Relaxed structures from a DFT study of N(CH3)3 adsorbed on Mo(110)

They can include metastable forms and reference structures, such as a clean host or a free molecule. Learned potentials proposed many of the starting structures, and made any amorphous part.

A slab (C3H9Mo64N), relaxed in rev-vdW-DF2 with the first 32 atoms held:
77
Lattice="10.9074 0 0 -3.6358 10.2836 0 0 0 25" pbc="T T F"
Mo 0 0 6
Mo 2.727 0 6
Mo 5.454 0 6
Mo 8.181 0 6
Mo -0.909 2.571 6
Mo 1.818 2.571 6
Mo 4.545 2.571 6
Mo 7.272 2.571 6
Mo -1.818 5.142 6
Mo 0.909 5.142 6
Mo 3.636 5.142 6
Mo 6.363 5.142 6
Mo -2.727 7.713 6
Mo 0 7.713 6
Mo 2.727 7.713 6
Mo 5.454 7.713 6
Mo 0.909 1.285 8.226
Mo 3.636 1.285 8.226
Mo 6.363 1.285 8.226
Mo 9.089 1.285 8.226
Mo 0 3.856 8.226
Mo 2.727 3.856 8.226
Mo 5.454 3.856 8.226
Mo 8.181 3.856 8.226
Mo -0.909 6.427 8.226
Mo 1.818 6.427 8.226
Mo 4.545 6.427 8.226
Mo 7.272 6.427 8.226
Mo -1.818 8.998 8.226
Mo 0.909 8.998 8.226
Mo 3.636 8.998 8.226
Mo 6.363 8.998 8.226
Mo -0.002 0.003 10.46
Mo 5.454 0 10.463
Mo -0.909 2.572 10.459
Mo 1.815 2.573 10.461
Mo 4.545 2.572 10.465
Mo 7.273 2.568 10.462
Mo 0.908 5.141 10.459
Mo 3.633 5.143 10.46
Mo 6.362 5.143 10.46
Mo 9.071 5.154 10.477
Mo 0.003 7.713 10.461
Mo 2.729 7.712 10.459
Mo 5.471 7.7 10.469
Mo 8.179 7.713 10.459
Mo -0.91 10.282 10.465
Mo 4.546 10.281 10.459
Mo 0.9 1.294 12.603
Mo 3.638 1.283 12.602
Mo 6.366 1.276 12.602
Mo 9.089 1.28 12.6
Mo 0.012 3.849 12.603
Mo 5.434 3.841 12.582
Mo 8.181 3.84 12.579
Mo 2.715 3.861 12.603
Mo -0.895 6.434 12.575
Mo 1.821 6.429 12.601
Mo 4.548 6.412 12.584
Mo -1.811 9.019 12.585
Mo 0.919 8.998 12.602
Mo 3.63 9.003 12.596
Mo 6.378 8.998 12.584
Mo 7.256 6.438 12.753
H 8.233 4.364 15.202
N 7.393 6.318 15.157
H 6.441 4.428 15.334
H -1.393 6.431 15.251
H 5.301 6.555 15.433
H -2.245 8.006 15.372
H 6.241 8.075 15.468
C 7.378 4.915 15.635
C -2.274 6.949 15.668
C 6.239 7.019 15.772
H 7.469 4.885 16.738
H -2.235 6.873 16.772
H 6.302 6.952 16.876

A slab (C3H9Mo64N), relaxed in rev-vdW-DF2 with the first 32 atoms held:
77
Lattice="10.9074 0 0 -3.6358 10.2836 0 0 0 25" pbc="T T F"
Mo 0 0 6
Mo 2.727 0 6
Mo 5.454 0 6
Mo 8.181 0 6
Mo -0.909 2.571 6
Mo 1.818 2.571 6
Mo 4.545 2.571 6
Mo 7.272 2.571 6
Mo -1.818 5.142 6
Mo 0.909 5.142 6
Mo 3.636 5.142 6
Mo 6.363 5.142 6
Mo -2.727 7.713 6
Mo 0 7.713 6
Mo 2.727 7.713 6
Mo 5.454 7.713 6
Mo 0.909 1.285 8.226
Mo 3.636 1.285 8.226
Mo 6.363 1.285 8.226
Mo 9.089 1.285 8.226
Mo 0 3.856 8.226
Mo 2.727 3.856 8.226
Mo 5.454 3.856 8.226
Mo 8.181 3.856 8.226
Mo -0.909 6.427 8.226
Mo 1.818 6.427 8.226
Mo 4.545 6.427 8.226
Mo 7.272 6.427 8.226
Mo -1.818 8.998 8.226
Mo 0.909 8.998 8.226
Mo 3.636 8.998 8.226
Mo 6.363 8.998 8.226
Mo 2.726 0.001 10.459
Mo 5.436 0.012 10.477
Mo 8.179 0 10.459
Mo 10.904 0.001 10.46
Mo -0.907 2.571 10.459
Mo 1.835 2.559 10.469
Mo 4.543 2.571 10.459
Mo 7.275 2.571 10.461
Mo -1.818 5.141 10.463
Mo 0.91 5.139 10.459
Mo 3.634 5.144 10.46
Mo 6.362 5.14 10.465
Mo -2.726 7.714 10.465
Mo 0.001 7.709 10.461
Mo 2.726 7.714 10.459
Mo 5.451 7.714 10.462
Mo 0.912 1.27 12.584
Mo 6.377 1.29 12.578
Mo 9.093 1.287 12.601
Mo -0.006 3.86 12.595
Mo 2.742 3.857 12.584
Mo 5.461 3.878 12.584
Mo 8.19 3.856 12.602
Mo -0.906 6.417 12.601
Mo 1.817 6.423 12.601
Mo 4.536 6.436 12.603
Mo 7.274 6.425 12.602
Mo -1.837 8.983 12.584
Mo 0.909 8.982 12.577
Mo 3.647 8.99 12.604
Mo 6.351 9.003 12.603
Mo 3.619 1.295 12.752
N 3.756 1.188 15.157
H 5.881 1.161 15.229
H 0.826 9.467 15.228
H -0.957 9.651 15.349
H 1.687 1.568 15.449
H 5.135 2.79 15.359
H 2.724 3.023 15.447
C 5.04 1.736 15.655
C 0.009 10.078 15.65
C 2.656 1.975 15.77
H 5.086 1.658 16.759
H 0.092 10.057 16.755
H 2.729 1.925 16.874

A slab (C3H9Mo64N), relaxed in rev-vdW-DF2 with the first 32 atoms held:
77
Lattice="10.9074 0 0 -3.6358 10.2836 0 0 0 25" pbc="T T F"
Mo 0 0 6
Mo 2.727 0 6
Mo 5.454 0 6
Mo 8.181 0 6
Mo -0.909 2.571 6
Mo 1.818 2.571 6
Mo 4.545 2.571 6
Mo 7.272 2.571 6
Mo -1.818 5.142 6
Mo 0.909 5.142 6
Mo 3.636 5.142 6
Mo 6.363 5.142 6
Mo -2.727 7.713 6
Mo 0 7.713 6
Mo 2.727 7.713 6
Mo 5.454 7.713 6
Mo 0.909 1.285 8.226
Mo 3.636 1.285 8.226
Mo 6.363 1.285 8.226
Mo 9.089 1.285 8.226
Mo 0 3.856 8.226
Mo 2.727 3.856 8.226
Mo 5.454 3.856 8.226
Mo 8.181 3.856 8.226
Mo -0.909 6.427 8.226
Mo 1.818 6.427 8.226
Mo 4.545 6.427 8.226
Mo 7.272 6.427 8.226
Mo -1.818 8.998 8.226
Mo 0.909 8.998 8.226
Mo 3.636 8.998 8.226
Mo 6.363 8.998 8.226
Mo 2.724 0.001 10.46
Mo 5.454 0.001 10.46
Mo 8.163 0.012 10.477
Mo 10.906 0 10.459
Mo -0.905 2.571 10.461
Mo 1.82 2.571 10.459
Mo 4.562 2.558 10.469
Mo 7.271 2.572 10.458
Mo 0.91 5.142 10.463
Mo 3.637 5.14 10.459
Mo 6.361 5.144 10.46
Mo 9.088 5.14 10.465
Mo 0 7.713 10.465
Mo 2.728 7.71 10.462
Mo 5.453 7.714 10.459
Mo 8.178 7.715 10.462
Mo 0.911 1.287 12.601
Mo 3.638 1.271 12.584
Mo 9.104 1.294 12.574
Mo 0.011 3.856 12.601
Mo 2.722 3.862 12.596
Mo 5.469 3.857 12.583
Mo 8.187 3.875 12.586
Mo -0.907 6.425 12.602
Mo 1.821 6.418 12.602
Mo 4.545 6.422 12.6
Mo 7.263 6.436 12.603
Mo -1.829 9.003 12.604
Mo 0.889 8.981 12.581
Mo 3.637 8.983 12.581
Mo 6.375 8.992 12.603
Mo 6.349 1.296 12.752
N 6.466 1.173 15.158
H 3.793 9.562 15.198
H 8.575 1.426 15.283
H 2 9.508 15.323
H 4.359 1.269 15.408
H 7.62 2.941 15.386
H 5.195 2.849 15.465
C 2.903 10.054 15.63
C 7.656 1.884 15.686
C 5.26 1.793 15.762
H 2.99 10.025 16.734
H 7.68 1.814 16.791
H 5.312 1.721 16.866
